Relaxed structures from a DFT study of these cases:
- Ag in place of one Si atom in the top plane of the Si-terminated tetragonal WSi2(112) surface
- Ag in place of one Si atom 0.5 Å below the Si-terminated tetragonal WSi2(112) surface
- Ag in place of one Si atom 2.5 Å below the Si-terminated tetragonal WSi2(112) surface
- Ag in place of one Si atom 4.4 Å below the Si-terminated tetragonal WSi2(112) surface

They can include metastable forms, forms that only their symmetry keeps from distorting, and reference structures, such as a clean host or a free molecule. Many lattices were held, and may come from another functional. Learned potentials proposed many of the starting structures, and made any amorphous part.

A slab (48 Si and 20 W atoms), relaxed in rev-vdW-DF2 with the first 20 atoms held:
68
Lattice="9.1245 0 0 -4.5622 9.0855 0 0 0 24" pbc="T T F"
Si 2.281 3.577 5.5
Si 6.843 3.577 5.5
Si -2.281 8.12 5.5
Si 2.281 8.12 5.5
Si 0 2.423 6.17
Si 4.562 2.423 6.17
Si 0 6.966 6.17
Si 4.562 6.966 6.17
W 2.281 1.302 6.821
W 6.843 1.302 6.821
W -2.281 5.844 6.821
W 2.281 5.844 6.821
Si 0 0.18 7.473
Si 4.562 0.18 7.473
Si 0 4.723 7.473
Si 4.562 4.723 7.473
Si 2.281 3.569 8.143
Si 6.843 3.569 8.143
Si -2.281 8.111 8.143
Si 2.281 8.111 8.143
W 0 2.438 8.812
W 4.562 2.438 8.812
W 0 6.981 8.812
W 4.562 6.981 8.812
Si 2.281 1.301 9.419
Si 6.843 1.301 9.419
Si -2.282 5.844 9.419
Si 2.281 5.844 9.419
Si 0.002 0.157 10.11
Si 4.564 0.157 10.11
Si 0.002 4.7 10.11
Si 4.564 4.7 10.11
W 2.282 3.57 10.759
W 6.844 3.57 10.759
W -2.28 8.113 10.759
W 2.282 8.113 10.759
Si 0 2.446 11.464
Si 4.562 2.446 11.464
Si 0 6.988 11.463
Si 4.562 6.989 11.464
Si 2.284 1.295 12.099
Si 6.846 1.295 12.099
Si -2.279 5.838 12.099
Si 2.284 5.838 12.1
W 0.003 0.16 12.732
W 4.565 0.16 12.732
W 0.003 4.703 12.732
W 4.566 4.703 12.732
Si 2.283 3.552 13.349
Si 6.845 3.552 13.35
Si -2.279 8.095 13.35
Si 2.285 8.095 13.35
Si 0.004 2.463 14.261
Si 4.567 2.464 14.261
Si 0.002 7.006 14.257
Si 4.565 7.006 14.263
W 2.285 1.265 14.657
W 6.847 1.265 14.658
W -2.277 5.808 14.657
W 2.286 5.807 14.658
Si 0 0.172 15.356
Si 4.563 0.173 15.355
Si 0.006 4.715 15.356
Si 4.568 4.715 15.356
Si 2.292 3.484 15.868
Si 6.857 3.484 15.87
Si -2.295 8.026 15.869
Si 2.256 8.027 15.869

A slab (48 Si and 20 W atoms), relaxed in rev-vdW-DF2 with the first 20 atoms held:
68
Lattice="9.1245 0 0 -4.5622 9.0855 0 0 0 24" pbc="T T F"
Si 2.281 3.577 5.5
Si 6.843 3.577 5.5
Si -2.281 8.12 5.5
Si 2.281 8.12 5.5
Si 0 2.423 6.17
Si 4.562 2.423 6.17
Si 0 6.966 6.17
Si 4.562 6.966 6.17
W 2.281 1.302 6.821
W 6.843 1.302 6.821
W -2.281 5.844 6.821
W 2.281 5.844 6.821
Si 0 0.18 7.473
Si 4.562 0.18 7.473
Si 0 4.723 7.473
Si 4.562 4.723 7.473
Si 2.281 3.569 8.143
Si 6.843 3.569 8.143
Si -2.281 8.111 8.143
Si 2.281 8.111 8.143
W 0 2.438 8.811
W 4.562 2.438 8.811
W 0 6.981 8.811
W 4.562 6.981 8.811
Si 2.281 1.302 9.419
Si 6.843 1.302 9.419
Si -2.281 5.844 9.419
Si 2.281 5.844 9.419
Si 0.002 0.158 10.11
Si 4.564 0.158 10.11
Si 0.002 4.701 10.11
Si 4.564 4.701 10.11
W 2.282 3.571 10.76
W 6.844 3.571 10.76
W -2.281 8.114 10.76
W 2.281 8.114 10.76
Si 0.002 2.447 11.463
Si 4.564 2.447 11.462
Si 0.002 6.989 11.462
Si 4.564 6.989 11.462
Si 2.284 1.296 12.101
Si 6.846 1.296 12.101
Si -2.279 5.839 12.101
Si 2.284 5.839 12.101
W 0.002 0.161 12.732
W 4.564 0.161 12.731
W 0.002 4.704 12.732
W 4.564 4.704 12.731
Si 2.287 3.554 13.35
Si 6.849 3.554 13.35
Si -2.275 8.097 13.35
Si 2.287 8.097 13.35
Si -0.003 2.468 14.254
Si 4.559 2.468 14.253
Si -0.003 7.01 14.253
Si 4.559 7.01 14.253
W 2.289 1.265 14.66
W 6.851 1.265 14.66
W -2.273 5.808 14.66
W 2.289 5.808 14.66
Si -0.023 0.187 15.357
Si 4.539 0.187 15.357
Si -0.023 4.73 15.357
Si 4.539 4.73 15.357
Si 2.106 3.475 15.865
Si 6.667 3.474 15.865
Si -2.456 8.018 15.865
Si 2.106 8.017 15.865

A slab (1 Ag, 47 Si and 20 W atoms), relaxed in rev-vdW-DF2 with the first 20 atoms held:
68
Lattice="9.1245 0 0 -4.5622 9.0855 0 0 0 24" pbc="T T F"
Si 2.281 3.577 5.5
Si 6.843 3.577 5.5
Si -2.281 8.12 5.5
Si 2.281 8.12 5.5
Si 0 2.423 6.17
Si 4.562 2.423 6.17
Si 0 6.966 6.17
Si 4.562 6.966 6.17
W 2.281 1.302 6.821
W 6.843 1.302 6.821
W -2.281 5.844 6.821
W 2.281 5.844 6.821
Si 0 0.18 7.473
Si 4.562 0.18 7.473
Si 0 4.723 7.473
Si 4.562 4.723 7.473
Si 2.281 3.569 8.143
Si 6.843 3.569 8.143
Si -2.281 8.111 8.143
Si 2.281 8.111 8.143
W -0.001 2.439 8.817
W 4.563 2.439 8.816
W 0.001 6.978 8.813
W 4.56 6.978 8.813
Si 2.28 1.302 9.421
Si 6.842 1.301 9.418
Si -2.282 5.839 9.417
Si 2.28 5.841 9.417
Si 0.003 0.156 10.11
Si 4.563 0.155 10.109
Si -0.003 4.698 10.121
Si 4.569 4.697 10.12
W -2.281 8.105 10.748
W 2.281 3.57 10.758
W 6.844 3.566 10.775
W 2.282 8.108 10.758
Si -0.007 2.446 11.48
Si 4.567 2.446 11.479
Si -0.001 6.983 11.465
Si 4.562 6.982 11.465
Si 2.282 1.292 12.098
Si 6.845 1.289 12.09
Si -2.279 5.828 12.09
Si 2.283 5.836 12.103
W 0.015 0.149 12.716
W 4.551 0.152 12.713
W 0.007 4.703 12.754
W 4.559 4.701 12.754
Si 2.277 3.537 13.326
Si -2.276 8.089 13.33
Si 2.284 8.092 13.346
Si 6.846 3.543 13.419
Si 0.008 6.995 14.246
Si 4.552 6.993 14.236
Si -0.03 2.475 14.331
Si 4.604 2.472 14.321
W 6.848 1.208 14.608
W -2.275 5.862 14.628
W 2.286 1.262 14.657
W 2.285 5.812 14.659
Si -0.013 0.187 15.324
Si 4.558 0.188 15.32
Si -0.037 4.735 15.404
Si 4.615 4.741 15.407
Si 2.313 3.5 15.78
Si -2.361 8.042 15.824
Si 2.238 8.039 15.847
Ag 6.852 3.54 16.291

A slab (1 Ag, 47 Si and 20 W atoms), relaxed in rev-vdW-DF2 with the first 20 atoms held:
68
Lattice="9.1245 0 0 -4.5622 9.0855 0 0 0 24" pbc="T T F"
Si 2.281 3.577 5.5
Si 6.843 3.577 5.5
Si -2.281 8.12 5.5
Si 2.281 8.12 5.5
Si 0 2.423 6.17
Si 4.562 2.423 6.17
Si 0 6.966 6.17
Si 4.562 6.966 6.17
W 2.281 1.302 6.821
W 6.843 1.302 6.821
W -2.281 5.844 6.821
W 2.281 5.844 6.821
Si 0 0.18 7.473
Si 4.562 0.18 7.473
Si 0 4.723 7.473
Si 4.562 4.723 7.473
Si 2.281 3.569 8.143
Si 6.843 3.569 8.143
Si -2.281 8.111 8.143
Si 2.281 8.111 8.143
W -0.003 2.437 8.814
W 4.565 2.439 8.816
W 0.003 6.979 8.807
W 4.559 6.98 8.811
Si 2.28 1.3 9.423
Si 6.843 1.301 9.422
Si -2.285 5.839 9.416
Si 2.283 5.84 9.414
Si 0.003 0.156 10.112
Si 4.563 0.163 10.111
Si -0.001 4.692 10.112
Si 4.567 4.696 10.117
W 2.277 3.565 10.754
W 6.849 3.566 10.785
W -2.281 8.109 10.752
W 2.282 8.117 10.768
Si -0.003 6.978 11.413
Si -0.009 2.438 11.477
Si 4.57 2.452 11.485
Si 4.565 6.981 11.462
Si 2.282 1.29 12.101
Si 6.845 1.293 12.099
Si -2.289 5.824 12.096
Si 2.293 5.836 12.092
W 0.014 0.139 12.738
W 4.553 0.144 12.729
W 0.015 4.713 12.727
W 4.553 4.708 12.723
Si 2.29 3.539 13.334
Si -2.27 8.082 13.359
Si 2.277 8.097 13.381
Si 6.837 3.556 13.495
Si 0.016 6.947 13.988
Si 4.546 6.96 14.215
Si -0.029 2.454 14.305
Si 4.596 2.518 14.335
W 6.844 1.206 14.605
W -2.276 5.854 14.648
W 2.289 1.267 14.65
W 2.28 5.808 14.659
Si -0.014 0.202 15.351
Si 4.564 0.284 15.354
Si -0.094 4.627 15.378
Si 4.643 4.725 15.409
Si 2.225 3.499 15.795
Si -2.44 8.049 15.856
Si 2.306 8.044 15.92
Ag -0.07 6.99 16.53

A slab (1 Ag, 47 Si and 20 W atoms), relaxed in rev-vdW-DF2 with the first 20 atoms held:
68
Lattice="9.1245 0 0 -4.5622 9.0855 0 0 0 24" pbc="T T F"
Si 2.281 3.577 5.5
Si 6.843 3.577 5.5
Si -2.281 8.12 5.5
Si 2.281 8.12 5.5
Si 0 2.423 6.17
Si 4.562 2.423 6.17
Si 0 6.966 6.17
Si 4.562 6.966 6.17
W 2.281 1.302 6.821
W 6.843 1.302 6.821
W -2.281 5.844 6.821
W 2.281 5.844 6.821
Si 0 0.18 7.473
Si 4.562 0.18 7.473
Si 0 4.723 7.473
Si 4.562 4.723 7.473
Si 2.281 3.569 8.143
Si 6.843 3.569 8.143
Si -2.281 8.111 8.143
Si 2.281 8.111 8.143
W -0.001 2.435 8.811
W 4.562 2.435 8.812
W 0 6.98 8.814
W 4.562 6.984 8.81
Si 2.278 1.298 9.419
Si 6.845 1.298 9.418
Si -2.281 5.842 9.417
Si 2.28 5.842 9.417
Si 0.001 0.163 10.142
Si 4.564 0.151 10.112
Si 0.002 4.694 10.112
Si 4.564 4.697 10.108
W 2.288 3.568 10.753
W 6.838 3.568 10.754
W -2.276 8.109 10.765
W 2.277 8.108 10.765
Si 4.561 6.984 11.438
Si 0 2.441 11.469
Si 4.563 2.436 11.458
Si -0.001 6.988 11.466
Si 2.281 1.294 12.092
Si 6.846 1.294 12.091
Si -2.275 5.837 12.096
Si 2.275 5.837 12.096
W 0.003 0.157 12.731
W 4.565 0.159 12.744
W 0.001 4.694 12.731
W 4.563 4.71 12.72
Si 2.28 3.541 13.339
Si 6.852 3.541 13.34
Si -2.287 8.111 13.365
Si 2.291 8.109 13.364
Si 4.564 6.946 14.113
Si -0.003 2.385 14.257
Si 4.559 2.467 14.252
Si 0.003 6.991 14.255
W 2.358 1.272 14.636
W 6.774 1.268 14.632
W -2.273 5.806 14.655
W 2.279 5.805 14.656
Si -0.014 4.708 15.332
Si 4.547 4.741 15.336
Si 4.565 0.135 15.372
Si 2.228 3.483 15.832
Si 6.713 3.483 15.83
Si -2.344 8.062 15.814
Si 2.337 8.064 15.816
Ag -0.001 0.255 15.967

A slab (1 Ag, 47 Si and 20 W atoms), relaxed in rev-vdW-DF2 with the first 20 atoms held:
68
Lattice="9.1245 0 0 -4.5622 9.0855 0 0 0 24" pbc="T T F"
Si 2.281 3.577 5.5
Si 6.843 3.577 5.5
Si -2.281 8.12 5.5
Si 2.281 8.12 5.5
Si 0 2.423 6.17
Si 4.562 2.423 6.17
Si 0 6.966 6.17
Si 4.562 6.966 6.17
W 2.281 1.302 6.821
W 6.843 1.302 6.821
W -2.281 5.844 6.821
W 2.281 5.844 6.821
Si 0 0.18 7.473
Si 4.562 0.18 7.473
Si 0 4.723 7.473
Si 4.562 4.723 7.473
Si 2.281 3.569 8.143
Si 6.843 3.569 8.143
Si -2.281 8.111 8.143
Si 2.281 8.111 8.143
W 0.006 2.436 8.811
W 4.555 2.436 8.809
W 0 6.982 8.806
W 4.562 6.983 8.808
Si 2.281 1.298 9.423
Si 6.842 1.295 9.423
Si -2.282 5.837 9.424
Si 2.28 5.843 9.418
Si 0.002 0.16 10.119
Si 4.562 0.161 10.119
Si 0 4.7 10.115
Si 4.565 4.7 10.117
W 6.844 3.558 10.698
W 2.282 3.563 10.756
W -2.281 8.099 10.758
W 2.281 8.116 10.76
Si -0.027 2.46 11.495
Si 4.595 2.457 11.492
Si -0.003 6.981 11.457
Si 4.566 6.981 11.459
Si 2.278 1.285 12.09
Si 6.843 1.274 12.143
Si -2.277 5.786 12.134
Si 2.277 5.852 12.088
W 0.006 0.145 12.741
W 4.554 0.15 12.739
W 0.077 4.745 12.716
W 4.487 4.738 12.723
Si 2.289 3.533 13.34
Si -2.28 8.072 13.345
Ag 6.852 3.478 13.443
Si 2.275 8.064 13.362
Si 4.536 2.39 14.246
Si 4.542 7.001 14.238
Si -0.046 2.382 14.273
Si -0.009 6.999 14.267
W 2.277 1.245 14.661
W 2.277 5.78 14.671
W -2.291 5.879 14.717
W 6.834 1.092 14.789
Si -0.106 4.732 15.341
Si -0.009 0.144 15.376
Si 4.502 0.14 15.365
Si 4.499 4.774 15.357
Si 1.908 3.447 15.805
Si 6.359 3.39 15.86
Si 2.142 7.939 15.889
Si -2.423 8.031 15.858

A slab (1 Ag, 47 Si and 20 W atoms), relaxed in rev-vdW-DF2 with the first 20 atoms held:
68
Lattice="9.1245 0 0 -4.5622 9.0855 0 0 0 24" pbc="T T F"
Si 2.281 3.577 5.5
Si 6.843 3.577 5.5
Si -2.281 8.12 5.5
Si 2.281 8.12 5.5
Si 0 2.423 6.17
Si 4.562 2.423 6.17
Si 0 6.966 6.17
Si 4.562 6.966 6.17
W 2.281 1.302 6.821
W 6.843 1.302 6.821
W -2.281 5.844 6.821
W 2.281 5.844 6.821
Si 0 0.18 7.473
Si 4.562 0.18 7.473
Si 0 4.723 7.473
Si 4.562 4.723 7.473
Si 2.281 3.569 8.143
Si 6.843 3.569 8.143
Si -2.281 8.111 8.143
Si 2.281 8.111 8.143
W 4.561 2.444 8.72
W 0.001 2.431 8.796
W -0.001 6.984 8.803
W 4.561 6.973 8.816
Si 2.305 1.313 9.438
Si 6.82 1.313 9.438
Si -2.286 5.839 9.421
Si 2.285 5.838 9.421
Si 0.003 0.154 10.119
Si 4.565 0.166 10.14
Si 0.001 4.714 10.107
Si 4.564 4.649 10.152
W 2.198 3.598 10.742
W 6.928 3.597 10.739
W -2.286 8.102 10.76
W 2.285 8.102 10.76
Si 0.003 2.424 11.472
Ag 4.567 2.39 11.518
Si 0 6.966 11.459
Si 4.564 6.98 11.467
Si 2.301 1.276 12.119
Si 6.827 1.274 12.116
Si -2.279 5.831 12.106
Si 2.275 5.83 12.105
W 4.559 0.032 12.831
W 0.001 0.144 12.761
W -0.002 4.685 12.754
W 4.56 4.793 12.814
Si 2.308 3.534 13.323
Si 6.831 3.535 13.315
Si -2.282 8.069 13.355
Si 2.292 8.07 13.353
Si -0.021 2.446 14.238
Si -0.019 6.962 14.238
Si 4.543 6.985 14.247
Si 4.538 2.428 14.257
W 2.271 1.235 14.684
W 6.859 1.233 14.679
W -2.283 5.774 14.687
W 2.284 5.779 14.687
Si -0.04 0.19 15.395
Si 4.516 0.177 15.434
Si -0.049 4.728 15.386
Si 4.514 4.742 15.425
Si 2.016 3.444 15.812
Si 6.555 3.432 15.798
Si -2.543 7.972 15.83
Si 2.042 7.985 15.829
